Relaxed structures from a DFT study of Ga on Si's site at the C core of the basal 30° Shockley partial in SiC (P63mc)

They can include metastable forms and reference structures, such as a clean host or a free molecule. Learned potentials proposed many of the starting structures, and made any amorphous part.

The defect in the dipole's cell (C448GaSi447, net moment 1 μB), relaxed in r2SCAN:
896
Lattice="19.1785 -20.1684 -0.681 18.2296 20.1684 0.7312 0 0 12.3107" pbc="T T T"
C 20.715 -0.311 0.019
Si 17.146 0.312 0.034
Si 20.818 -2.2 0.138
C 15.4 -0.333 0.088
Si 11.862 0.266 0.051
C 17.268 -17.957 0.187
Si 20.837 -17.333 0.192
C 20.886 -15.442 0.246
C 20.898 -5.353 0.245
Si 19.105 -4.729 0.231
C 19.056 -2.834 0.162
C 24.44 -2.796 0.192
Si 15.491 -2.219 0.194
Si 26.219 -2.156 0.215
C 15.552 -15.434 0.282
Si 19.116 -14.809 0.257
C 19.14 -12.913 0.289
C 24.5 -12.925 0.313
Si 15.587 -12.286 0.324
Si 20.927 -12.291 0.291
C 15.592 -10.404 0.325
C 20.932 -10.398 0.303
Si 17.37 -9.772 0.302
Si 22.715 -9.764 0.324
C 17.362 -7.88 0.285
C 22.706 -7.86 0.318
Si 15.583 -7.26 0.299
Si 20.919 -7.245 0.285
C 15.564 -5.377 0.273
Si 13.782 -4.756 0.311
Si 24.474 -4.7 0.281
C 13.745 -2.867 0.274
Si 10.247 -2.315 0.335
C 13.806 -12.903 0.363
C 10.257 -10.392 0.428
C 26.286 -10.397 0.382
Si 12.037 -9.773 0.376
C 12.033 -7.894 0.356
Si 10.253 -7.283 0.417
Si 26.285 -7.217 0.392
C 10.249 -5.415 0.421
C 26.281 -5.3 0.359
Si 28.071 -9.77 0.451
C 28.067 -7.853 0.476
Si 8.478 -4.782 0.495
Si 29.895 -4.705 0.538
C 8.483 -2.908 0.532
C 31.672 -5.348 0.593
C 29.935 -2.799 0.595
Si 4.999 -2.22 0.648
Si 8.647 0.248 0.572
C 3.218 -2.846 0.662
Si 31.753 -2.196 0.682
C 5.071 -0.329 0.744
C 31.869 -0.297 0.826
Si 3.326 0.313 0.773
Si 35.422 0.322 0.832
Si 30.147 0.359 0.891
C 8.777 2.078 0.891
C 3.421 2.203 0.869
Si 7.045 2.778 0.919
C 30.207 2.245 1.02
Si 33.744 2.848 0.956
C 7.09 4.685 0.997
Si 5.309 5.335 0.964
Si 7.112 7.862 1.041
Si 28.493 2.97 1.145
Si 10.693 5.308 1.133
Si 32.021 5.378 1.067
C 10.697 7.231 1.114
C 28.487 4.818 1.165
Si 26.708 5.424 1.245
C 26.709 7.296 1.234
Si 12.473 7.856 1.205
Si 28.487 7.908 1.173
C 12.468 9.76 1.216
Si 24.926 10.401 1.229
C 24.928 12.279 1.223
Si 12.473 12.921 1.246
C 24.996 2.259 1.325
C 12.499 4.682 1.265
C 23.183 4.755 1.327
Si 16.075 5.348 1.332
Si 21.401 5.375 1.347
C 16.053 7.246 1.286
C 21.385 7.265 1.312
Si 17.826 7.876 1.307
Si 23.152 7.899 1.287
C 17.818 9.766 1.293
C 23.15 9.776 1.267
Si 14.249 10.39 1.262
Si 19.596 10.399 1.293
C 14.254 12.294 1.281
C 19.603 12.292 1.299
Si 17.827 12.915 1.307
Si 23.158 12.91 1.27
C 17.852 14.805 1.337
C 23.173 14.79 1.3
Si 16.082 15.437 1.335
Si 21.41 15.432 1.335
C 14.363 2.189 1.418
C 19.711 2.216 1.434
Si 12.532 2.774 1.376
Si 17.918 2.837 1.431
Si 23.215 2.871 1.38
C 17.868 4.726 1.362
C 16.13 17.334 1.395
Si 17.923 17.964 1.413
C 23.354 -0.297 1.54
Si 19.807 0.321 1.541
Si 25.07 0.37 1.46
C 17.999 19.859 1.491
C 18.064 -0.322 1.579
Si 14.453 0.299 1.6
C 19.928 -17.959 1.716
Si 18.169 -17.328 1.735
C 16.396 -2.847 1.734
C 21.734 -2.821 1.7
Si 18.15 -2.21 1.689
Si 23.502 -2.185 1.697
C 12.67 -0.363 1.689
C 18.214 -15.439 1.79
Si 16.449 -14.803 1.821
Si 21.796 -14.817 1.795
C 21.818 -12.916 1.827
Si 18.254 -12.289 1.833
C 18.26 -10.402 1.839
Si 20.04 -9.768 1.838
C 14.695 -7.881 1.847
C 20.031 -7.871 1.826
Si 18.248 -7.253 1.817
C 18.227 -5.365 1.782
C 23.582 -5.333 1.821
Si 16.441 -4.739 1.794
Si 21.781 -4.719 1.778
C 27.201 -2.729 1.825
Si 12.828 -2.235 1.805
C 16.471 -12.912 1.853
Si 12.925 -12.273 1.913
Si 23.608 -12.297 1.85
C 12.927 -10.399 1.906
C 23.609 -10.396 1.869
Si 14.703 -9.77 1.867
Si 25.394 -9.762 1.914
C 25.387 -7.846 1.921
Si 12.913 -7.264 1.883
Si 23.598 -7.233 1.862
C 12.894 -5.381 1.867
Si 11.113 -4.755 1.943
Si 27.189 -4.668 1.906
C 11.066 -2.834 1.949
Si 9.364 -9.772 1.975
C 9.362 -7.9 1.962
Si 7.589 -7.274 2.022
Si 28.966 -7.228 2.032
C 7.597 -5.402 2.044
C 28.975 -5.316 2.048
Si 5.839 -4.748 2.104
Si 7.666 -2.252 2.117
Si 29.037 -2.177 2.13
Si 32.582 -4.724 2.155
C 5.875 -2.858 2.161
C 32.629 -2.823 2.22
Si 2.349 -2.208 2.212
C 7.824 -0.368 2.195
Si 34.432 -2.202 2.26
C 2.417 -0.314 2.289
Si 0.668 0.319 2.311
Si 6.031 0.29 2.275
C 29.227 -0.286 2.408
C 34.514 -0.306 2.358
Si 32.762 0.332 2.391
C 6.124 2.175 2.441
Si 4.35 2.818 2.427
Si 27.61 0.55 2.493
C 32.844 2.22 2.49
C 4.393 4.713 2.486
Ga 9.789 2.717 2.589
Si 31.1 2.869 2.562
C 9.792 4.756 2.633
C 31.125 4.752 2.612
Si 8.013 5.32 2.562
C 7.998 7.24 2.584
C 27.608 2.359 2.702
Si 29.372 5.421 2.694
C 29.376 7.294 2.703
Si 9.794 7.845 2.652
C 9.787 9.76 2.679
Si 11.569 10.392 2.746
Si 25.835 2.929 2.836
C 25.826 4.793 2.803
Si 13.39 5.327 2.805
C 13.375 7.235 2.762
C 24.043 7.283 2.824
Si 15.151 7.865 2.813
Si 20.491 7.886 2.849
Si 25.816 7.907 2.779
C 15.145 9.761 2.807
C 20.486 9.77 2.831
C 25.815 9.777 2.759
Si 16.925 10.394 2.83
Si 22.261 10.403 2.81
C 11.57 12.304 2.771
C 16.932 12.292 2.841
C 22.267 12.289 2.811
Si 15.153 12.915 2.829
Si 20.495 12.915 2.838
C 11.727 2.103 2.923
C 22.358 2.231 2.938
C 15.194 4.713 2.872
C 20.529 4.736 2.898
Si 18.743 5.361 2.894
Si 24.049 5.402 2.85
C 18.722 7.255 2.853
C 15.177 14.81 2.859
C 20.516 14.801 2.868
Si 18.749 15.436 2.885
C 18.793 17.33 2.941
C 26.048 -0.254 3.022
C 17.047 2.206 2.981
Si 15.242 2.821 2.955
Si 20.574 2.849 2.959
C 15.408 -0.335 3.135
C 20.703 -0.312 3.099
Si 17.15 0.311 3.093
Si 22.444 0.337 3.058
C 19.052 -2.834 3.242
Si 20.814 -2.2 3.218
C 17.267 -17.956 3.263
Si 20.838 -17.333 3.267
C 20.886 -15.442 3.324
Si 19.116 -14.809 3.334
C 15.564 -5.377 3.347
C 20.897 -5.353 3.323
Si 19.104 -4.729 3.31
C 13.745 -2.87 3.332
C 24.447 -2.789 3.269
Si 15.491 -2.221 3.26
Si 26.232 -2.14 3.297
Si 11.816 0.263 3.299
C 15.552 -15.434 3.359
C 13.806 -12.903 3.44
C 19.14 -12.913 3.367
C 24.498 -12.923 3.392
Si 15.587 -12.286 3.399
Si 20.927 -12.291 3.368
C 15.592 -10.404 3.399
C 20.932 -10.398 3.38
Si 17.37 -9.771 3.379
Si 22.715 -9.765 3.402
C 12.033 -7.894 3.434
C 17.363 -7.88 3.361
C 22.706 -7.862 3.396
Si 15.583 -7.26 3.376
Si 20.918 -7.246 3.363
C 26.281 -5.301 3.437
Si 13.783 -4.757 3.384
Si 24.477 -4.696 3.359
C 10.257 -10.39 3.505
C 26.286 -10.398 3.464
Si 12.037 -9.772 3.452
Si 28.071 -9.77 3.528
Si 10.253 -7.284 3.485
Si 26.285 -7.217 3.47
C 10.248 -5.418 3.491
C 28.067 -7.853 3.553
Si 8.477 -4.787 3.583
Si 29.892 -4.702 3.621
C 8.475 -2.919 3.645
Si 10.23 -2.307 3.598
C 31.67 -5.347 3.671
C 3.218 -2.845 3.734
C 29.929 -2.794 3.681
Si 5.001 -2.22 3.717
Si 31.745 -2.19 3.764
C 5.079 -0.328 3.789
Si 3.33 0.312 3.83
C 31.843 -0.292 3.914
Si 8.594 0.277 3.853
Si 35.422 0.322 3.908
C 3.424 2.202 3.944
Si 30.098 0.366 3.997
Si 7.047 2.795 4.032
Si 33.743 2.849 4.033
Si 5.306 5.339 4.041
C 30.2 2.246 4.101
C 7.082 4.697 4.074
Si 32.021 5.378 4.144
Si 7.111 7.862 4.117
C 10.224 -0.502 4.157
C 8.77 2.109 4.164
Si 28.476 2.937 4.236
C 28.483 4.802 4.243
Si 10.694 5.309 4.189
C 10.696 7.23 4.209
C 12.505 4.694 4.336
Si 26.709 5.421 4.324
C 26.709 7.295 4.312
Si 12.473 7.855 4.286
Si 28.486 7.91 4.251
C 12.468 9.76 4.294
C 23.15 9.776 4.344
Si 14.249 10.391 4.339
Si 24.926 10.402 4.305
C 24.929 12.281 4.299
Si 12.472 12.922 4.324
Si 23.158 12.91 4.345
C 24.995 2.262 4.399
Si 12.555 2.792 4.43
C 17.867 4.725 4.442
C 23.182 4.755 4.405
Si 16.074 5.347 4.41
Si 21.401 5.375 4.425
C 16.053 7.246 4.364
C 21.384 7.265 4.39
Si 17.826 7.876 4.385
Si 23.152 7.899 4.365
C 17.818 9.766 4.371
Si 19.596 10.399 4.371
C 14.253 12.295 4.358
C 19.603 12.292 4.377
Si 17.827 12.915 4.385
C 17.852 14.805 4.415
C 23.173 14.79 4.372
Si 16.082 15.438 4.413
Si 21.41 15.432 4.41
Si 25.095 0.373 4.526
C 14.383 2.193 4.513
C 19.709 2.215 4.514
Si 17.916 2.835 4.512
Si 23.218 2.87 4.456
C 16.13 17.334 4.471
Si 17.923 17.964 4.49
C 23.36 -0.29 4.599
Si 19.797 0.32 4.621
C 17.998 19.859 4.568
C 18.046 -0.32 4.661
Si 14.541 0.299 4.67
C 19.93 -17.96 4.792
Si 18.169 -17.329 4.811
C 16.385 -2.843 4.813
C 21.734 -2.821 4.775
Si 18.142 -2.209 4.768
Si 23.501 -2.178 4.77
C 12.858 -0.377 4.758
C 18.214 -15.439 4.868
Si 16.448 -14.804 4.899
Si 21.791 -14.812 4.873
C 16.47 -12.912 4.931
C 21.816 -12.913 4.906
Si 18.253 -12.289 4.911
Si 23.607 -12.296 4.928
C 18.259 -10.401 4.917
C 23.609 -10.396 4.948
Si 14.708 -9.776 4.944
Si 20.039 -9.769 4.916
C 14.706 -7.894 4.925
C 20.03 -7.872 4.903
Si 18.246 -7.253 4.895
Si 23.597 -7.233 4.939
C 12.929 -5.42 4.945
C 18.223 -5.364 4.86
C 23.582 -5.335 4.897
Si 16.436 -4.737 4.872
Si 21.782 -4.719 4.855
C 27.195 -2.733 4.903
Si 12.877 -2.26 4.884
Si 12.925 -12.272 4.99
C 12.928 -10.397 4.984
Si 25.394 -9.761 4.993
C 9.365 -7.892 5.04
C 25.387 -7.846 4.999
Si 12.93 -7.284 4.961
Si 11.154 -4.835 5.017
Si 27.188 -4.665 4.985
C 11.17 -3.009 5.019
Si 9.366 -9.769 5.053
Si 7.588 -7.276 5.101
Si 28.965 -7.228 5.11
C 7.589 -5.407 5.124
C 28.973 -5.318 5.126
Si 5.828 -4.756 5.182
Si 32.583 -4.724 5.232
C 5.84 -2.875 5.24
Si 7.6 -2.253 5.199
Si 29.019 -2.152 5.217
C 32.632 -2.825 5.294
Si 2.355 -2.208 5.289
Si 34.433 -2.202 5.335
C 7.608 -0.375 5.299
C 2.433 -0.314 5.365
C 34.519 -0.306 5.43
Si 0.674 0.318 5.388
Si 5.93 0.303 5.366
C 29.153 -0.259 5.498
Si 32.769 0.334 5.461
C 6.085 2.188 5.527
Si 4.33 2.829 5.509
C 32.845 2.222 5.565
Si 31.099 2.869 5.637
C 4.385 4.721 5.564
Si 8.006 5.307 5.631
Si 9.783 2.73 5.673
C 9.798 4.654 5.701
C 31.125 4.753 5.688
C 8.009 7.226 5.661
Si 9.795 7.851 5.731
C 27.589 2.373 5.779
Si 29.373 5.424 5.764
C 13.377 7.232 5.842
C 29.376 7.296 5.777
C 9.786 9.762 5.759
C 25.816 9.779 5.837
Si 11.569 10.392 5.823
C 11.569 12.303 5.849
C 10.245 -0.516 5.9
Si 25.834 2.934 5.908
C 25.821 4.799 5.882
Si 13.391 5.325 5.881
Si 24.048 5.404 5.927
C 18.722 7.256 5.93
C 24.042 7.285 5.901
Si 15.153 7.864 5.891
Si 20.492 7.886 5.926
Si 25.816 7.908 5.856
C 15.144 9.76 5.885
C 20.486 9.771 5.909
Si 16.925 10.394 5.907
Si 22.261 10.404 5.888
C 16.931 12.292 5.919
C 22.268 12.291 5.888
Si 15.153 12.914 5.907
Si 20.496 12.916 5.916
C 15.178 14.809 5.936
C 20.517 14.802 5.945
C 11.641 2.153 5.96
C 22.363 2.23 6.016
Si 15.245 2.823 6.04
Si 20.578 2.848 6.037
C 15.193 4.715 5.955
C 20.53 4.736 5.976
Si 18.744 5.361 5.972
Si 18.75 15.436 5.963
C 18.796 17.331 6.019
C 25.948 -0.285 6.063
Si 22.454 0.336 6.127
Si 27.587 0.555 6.139
C 17.047 2.206 6.067
C 15.403 -0.331 6.25
C 20.71 -0.312 6.174
Si 11.87 0.268 6.2
Si 17.149 0.312 6.194
C 17.266 -17.957 6.34
Si 20.832 -17.333 6.347
C 19.054 -2.834 6.318
C 24.432 -2.8 6.346
Si 20.816 -2.201 6.294
C 15.551 -15.434 6.437
C 20.884 -15.442 6.402
Si 19.114 -14.808 6.412
C 19.14 -12.913 6.445
Si 20.927 -12.291 6.446
C 17.362 -7.879 6.441
Si 20.918 -7.246 6.441
C 15.564 -5.377 6.428
C 20.897 -5.353 6.4
Si 19.104 -4.729 6.387
Si 24.472 -4.7 6.437
C 13.746 -2.866 6.434
Si 15.492 -2.218 6.352
Si 26.206 -2.143 6.361
C 13.805 -12.903 6.518
C 24.501 -12.927 6.469
Si 15.586 -12.286 6.479
C 15.592 -10.404 6.48
C 20.932 -10.398 6.458
C 26.287 -10.402 6.54
Si 12.037 -9.773 6.531
Si 17.37 -9.771 6.457
Si 22.714 -9.765 6.479
C 12.034 -7.894 6.512
C 22.706 -7.861 6.474
Si 15.583 -7.26 6.455
Si 26.284 -7.215 6.548
C 26.28 -5.299 6.516
Si 13.782 -4.755 6.468
Si 10.249 -2.315 6.49
C 10.257 -10.392 6.583
Si 28.071 -9.769 6.606
C 28.066 -7.852 6.632
Si 10.253 -7.284 6.572
C 10.25 -5.416 6.576
C 31.672 -5.348 6.748
Si 8.479 -4.785 6.65
Si 29.896 -4.701 6.694
C 8.487 -2.912 6.69
Si 8.664 0.252 6.74
C 3.217 -2.846 6.818
C 29.938 -2.799 6.75
Si 4.997 -2.222 6.802
Si 31.754 -2.193 6.837
C 5.067 -0.33 6.901
Si 3.323 0.312 6.929
C 31.877 -0.296 6.981
Si 35.419 0.322 6.984
C 3.415 2.202 7.026
Si 30.145 0.348 7.053
Si 7.051 2.784 7.089
Si 33.741 2.848 7.11
C 7.089 4.685 7.149
Si 5.305 5.335 7.117
C 8.85 2.116 7.151
C 30.201 2.244 7.175
Si 32.02 5.378 7.222
Si 7.114 7.857 7.194
Si 28.483 2.976 7.297
C 28.49 4.827 7.319
Si 10.695 5.292 7.273
C 10.691 7.213 7.28
Si 28.487 7.907 7.328
C 12.499 4.684 7.417
Si 26.709 5.425 7.399
C 16.055 7.247 7.442
C 26.708 7.298 7.389
Si 12.472 7.85 7.363
Si 23.152 7.899 7.442
C 12.465 9.755 7.372
C 17.819 9.766 7.449
C 23.15 9.776 7.422
Si 14.248 10.388 7.417
Si 19.596 10.399 7.449
Si 24.926 10.401 7.384
C 14.253 12.292 7.436
C 24.928 12.279 7.378
Si 12.473 12.921 7.402
Si 23.158 12.909 7.425
C 25.001 2.253 7.479
Si 12.521 2.784 7.51
Si 23.223 2.868 7.535
C 17.869 4.727 7.519
C 23.184 4.753 7.483
Si 16.076 5.35 7.488
Si 21.403 5.374 7.503
C 21.385 7.265 7.468
Si 17.827 7.876 7.462
C 19.603 12.292 7.454
Si 17.827 12.915 7.462
C 17.851 14.805 7.492
C 23.172 14.789 7.455
Si 16.081 15.438 7.49
Si 21.41 15.431 7.49
C 16.129 17.335 7.548
Si 25.072 0.356 7.607
C 14.346 2.19 7.583
C 19.713 2.216 7.592
Si 17.921 2.838 7.59
Si 17.922 17.964 7.567
C 17.997 19.859 7.643
C 18.066 -0.322 7.738
C 23.348 -0.298 7.694
Si 19.81 0.321 7.7
Si 18.151 -2.21 7.846
Si 14.453 0.299 7.759
C 19.923 -17.959 7.87
Si 18.166 -17.328 7.889
C 18.213 -15.439 7.945
C 18.227 -5.365 7.938
Si 16.441 -4.739 7.95
Si 21.781 -4.72 7.934
C 16.397 -2.847 7.891
C 21.732 -2.823 7.855
Si 23.5 -2.184 7.851
C 12.666 -0.352 7.852
Si 16.448 -14.804 7.976
Si 21.794 -14.816 7.95
C 16.47 -12.913 8.008
C 21.818 -12.916 7.982
Si 18.253 -12.289 7.988
Si 23.608 -12.296 8.005
C 18.26 -10.402 7.995
C 23.609 -10.396 8.024
Si 14.703 -9.77 8.022
Si 20.039 -9.768 7.994
C 14.695 -7.881 8.003
C 20.031 -7.872 7.981
Si 12.913 -7.265 8.039
Si 18.248 -7.253 7.973
Si 23.597 -7.233 8.018
C 12.895 -5.381 8.023
C 23.582 -5.334 7.977
C 27.207 -2.72 7.975
Si 12.829 -2.232 7.963
Si 12.925 -12.273 8.068
C 12.928 -10.398 8.061
Si 9.364 -9.773 8.13
Si 25.394 -9.763 8.069
C 9.362 -7.901 8.117
C 25.387 -7.847 8.076
Si 11.114 -4.756 8.098
Si 27.191 -4.659 8.06
C 11.068 -2.834 8.105
Si 7.589 -7.276 8.177
Si 28.966 -7.227 8.187
C 7.597 -5.404 8.199
C 28.976 -5.316 8.203
Si 5.838 -4.75 8.259
Si 32.582 -4.724 8.31
C 5.874 -2.859 8.316
Si 7.665 -2.258 8.268
Si 29.051 -2.164 8.291
C 7.822 -0.37 8.345
C 32.631 -2.824 8.375
Si 2.346 -2.209 8.367
Si 34.433 -2.202 8.415
C 2.412 -0.315 8.444
Si 6.023 0.286 8.428
C 34.52 -0.306 8.513
Si 0.664 0.319 8.466
Si 32.768 0.331 8.546
Si 27.639 0.551 8.51
C 29.275 -0.292 8.597
C 6.118 2.173 8.594
C 32.845 2.22 8.644
Si 4.341 2.818 8.58
C 4.392 4.713 8.64
Si 31.099 2.866 8.713
Si 8.002 5.305 8.713
C 8.008 7.222 8.74
Si 9.776 2.724 8.766
C 9.792 4.646 8.78
C 31.125 4.751 8.767
Si 29.373 5.422 8.848
Si 9.794 7.845 8.808
C 9.787 9.757 8.835
C 27.622 2.369 8.863
C 13.376 7.231 8.918
C 29.376 7.295 8.86
Si 25.817 7.906 8.934
C 25.816 9.776 8.915
Si 11.569 10.39 8.901
C 11.569 12.302 8.926
Si 25.854 2.924 8.984
C 15.193 4.714 9.027
C 25.829 4.792 8.957
Si 13.392 5.326 8.959
Si 18.745 5.362 9.05
Si 24.053 5.4 9.004
C 18.723 7.256 9.008
C 24.044 7.282 8.979
Si 15.153 7.864 8.968
Si 20.493 7.886 9.004
C 15.144 9.76 8.963
C 20.486 9.77 8.986
Si 16.925 10.394 8.985
Si 22.261 10.403 8.966
C 16.932 12.292 8.997
C 22.267 12.289 8.966
Si 15.153 12.914 8.984
Si 20.495 12.915 8.994
C 15.177 14.808 9.014
C 20.515 14.801 9.023
Si 18.749 15.436 9.04
C 11.609 2.136 9.056
C 17.042 2.206 9.137
C 22.364 2.23 9.094
Si 15.237 2.823 9.111
Si 20.579 2.849 9.115
C 20.531 4.736 9.054
C 18.791 17.329 9.096
C 26.064 -0.246 9.167
Si 17.151 0.311 9.25
Si 22.453 0.337 9.214
C 15.407 -0.335 9.292
C 20.71 -0.312 9.26
C 17.267 -17.957 9.419
Si 20.833 -17.333 9.421
C 19.055 -2.834 9.399
C 24.451 -2.787 9.422
Si 15.492 -2.221 9.416
Si 20.816 -2.2 9.374
Si 26.236 -2.125 9.441
C 15.552 -15.434 9.515
C 20.885 -15.442 9.479
Si 19.115 -14.809 9.489
C 19.14 -12.913 9.522
C 24.499 -12.924 9.546
Si 20.927 -12.291 9.523
C 20.932 -10.398 9.535
Si 17.37 -9.771 9.534
C 17.362 -7.879 9.517
Si 15.583 -7.26 9.532
Si 20.918 -7.246 9.519
C 15.564 -5.377 9.503
C 20.897 -5.353 9.48
Si 13.782 -4.757 9.54
Si 19.104 -4.729 9.466
Si 24.479 -4.693 9.513
C 13.745 -2.868 9.489
Si 11.791 0.256 9.452
C 13.806 -12.903 9.596
Si 15.587 -12.286 9.555
C 15.592 -10.404 9.555
C 26.287 -10.402 9.617
Si 12.037 -9.773 9.607
Si 22.715 -9.765 9.557
C 12.033 -7.894 9.589
C 22.706 -7.862 9.552
Si 10.253 -7.286 9.64
Si 26.285 -7.215 9.624
C 10.248 -5.418 9.646
C 26.283 -5.298 9.591
C 10.257 -10.391 9.661
Si 28.071 -9.769 9.683
C 28.066 -7.853 9.707
Si 8.476 -4.791 9.738
C 31.672 -5.35 9.826
Si 29.895 -4.705 9.775
C 8.474 -2.922 9.797
C 29.937 -2.804 9.839
Si 10.228 -2.316 9.751
C 3.217 -2.846 9.889
Si 4.998 -2.222 9.871
Si 31.752 -2.191 9.921
C 5.074 -0.329 9.94
Si 3.325 0.312 9.984
Si 8.59 0.263 9.989
C 31.865 -0.294 10.077
Si 35.423 0.322 10.065
Si 30.123 0.357 10.133
C 3.417 2.201 10.096
C 8.808 2.137 10.218
Si 7.033 2.798 10.172
Si 33.743 2.848 10.188
C 7.081 4.694 10.229
Si 5.301 5.34 10.197
C 10.216 -0.508 10.312
C 30.211 2.241 10.259
Si 32.021 5.378 10.299
Si 7.114 7.857 10.274
Si 28.49 2.936 10.375
C 28.487 4.802 10.403
Si 10.696 5.292 10.356
C 10.691 7.212 10.355
Si 12.472 7.848 10.441
Si 28.487 7.909 10.407
C 12.465 9.754 10.449
C 12.503 4.688 10.49
Si 26.712 5.419 10.476
C 16.054 7.246 10.519
C 21.385 7.265 10.545
C 26.71 7.294 10.467
Si 17.826 7.876 10.54
Si 23.153 7.899 10.519
C 17.818 9.765 10.526
C 23.15 9.776 10.5
Si 14.248 10.388 10.495
Si 19.596 10.399 10.526
Si 24.926 10.401 10.461
C 14.253 12.292 10.514
C 19.603 12.292 10.532
C 24.929 12.28 10.455
Si 12.473 12.92 10.479
Si 17.827 12.914 10.541
Si 23.158 12.91 10.5
C 23.173 14.79 10.527
C 25.005 2.265 10.554
Si 12.531 2.793 10.591
Si 23.223 2.87 10.61
C 17.867 4.725 10.596
C 23.185 4.754 10.56
Si 16.074 5.347 10.565
Si 21.403 5.375 10.58
C 17.852 14.805 10.57
Si 16.082 15.437 10.568
Si 21.41 15.431 10.565
C 16.13 17.334 10.627
Si 17.923 17.963 10.646
Si 25.119 0.382 10.665
C 14.36 2.191 10.655
C 19.71 2.215 10.667
Si 17.917 2.835 10.665
C 17.999 19.859 10.725
C 18.048 -0.321 10.816
C 23.382 -0.289 10.764
Si 14.535 0.298 10.822
Si 19.8 0.32 10.777
C 19.93 -17.96 10.949
C 21.74 -2.819 10.931
Si 18.144 -2.209 10.923
Si 23.51 -2.179 10.924
C 12.847 -0.368 10.909
Si 18.169 -17.329 10.967
C 18.214 -15.44 11.023
Si 21.791 -14.812 11.029
C 18.224 -5.364 11.016
Si 16.436 -4.737 11.028
Si 21.784 -4.718 11.01
C 16.387 -2.844 10.968
Si 12.873 -2.259 11.037
Si 16.449 -14.804 11.054
C 16.47 -12.912 11.086
C 21.816 -12.913 11.06
Si 12.925 -12.272 11.146
Si 18.253 -12.289 11.066
Si 23.607 -12.296 11.084
C 12.928 -10.398 11.139
C 18.259 -10.401 11.072
C 23.609 -10.396 11.102
Si 14.708 -9.776 11.1
Si 20.039 -9.769 11.072
Si 25.394 -9.761 11.146
C 14.706 -7.895 11.08
C 20.03 -7.872 11.059
Si 12.93 -7.285 11.116
Si 18.246 -7.253 11.051
Si 23.598 -7.232 11.094
C 12.928 -5.421 11.099
C 23.584 -5.333 11.052
Si 27.189 -4.666 11.137
C 27.198 -2.73 11.058
Si 9.365 -9.769 11.209
C 9.365 -7.892 11.196
C 25.388 -7.845 11.152
Si 11.153 -4.836 11.172
C 11.168 -3.01 11.174
Si 7.588 -7.276 11.256
Si 28.965 -7.23 11.265
C 7.589 -5.407 11.279
C 28.973 -5.32 11.281
Si 5.827 -4.756 11.337
Si 7.599 -2.253 11.348
Si 32.584 -4.726 11.387
C 5.839 -2.874 11.394
Si 2.355 -2.208 11.445
Si 29.025 -2.166 11.364
C 7.604 -0.372 11.434
C 32.634 -2.827 11.452
Si 34.435 -2.202 11.493
C 2.434 -0.314 11.521
Si 0.675 0.318 11.544
Si 5.925 0.303 11.515
C 29.169 -0.267 11.641
C 34.524 -0.307 11.591
Si 32.777 0.332 11.617
C 6.08 2.188 11.664
C 32.849 2.221 11.723
Si 4.327 2.83 11.656
C 4.385 4.721 11.719
Si 9.78 2.73 11.834
Si 31.106 2.87 11.788
C 31.127 4.752 11.844
Si 8.004 5.306 11.795
C 8.009 7.225 11.819
C 27.597 2.36 11.94
C 9.796 4.652 11.861
Si 29.374 5.423 11.919
C 29.377 7.294 11.935
Si 9.796 7.851 11.885
C 9.786 9.761 11.91
C 25.825 4.795 12.038
Si 13.389 5.321 12.044
C 13.376 7.229 11.996
Si 15.152 7.863 12.046
Si 25.817 7.907 12.011
C 15.144 9.759 12.04
C 25.817 9.778 11.992
Si 11.569 10.391 11.979
Si 22.262 10.404 12.043
C 11.569 12.302 12.003
C 22.268 12.291 12.044
C 10.239 -0.519 12.051
C 11.635 2.152 12.121
Si 25.831 2.934 12.066
C 15.193 4.713 12.107
C 20.531 4.736 12.13
Si 18.744 5.361 12.127
Si 24.049 5.403 12.082
C 18.723 7.255 12.086
C 24.044 7.283 12.057
Si 20.492 7.886 12.082
C 20.486 9.771 12.064
Si 16.924 10.393 12.062
C 16.932 12.291 12.074
Si 15.153 12.914 12.062
Si 20.496 12.916 12.071
C 15.178 14.808 12.092
C 20.517 14.802 12.101
Si 18.751 15.436 12.118
Si 27.616 0.551 12.155
C 17.045 2.206 12.214
C 22.364 2.23 12.17
Si 15.241 2.821 12.189
Si 20.577 2.849 12.191
C 18.796 17.331 12.174
C 25.992 -0.276 12.256
Si 22.459 0.338 12.282
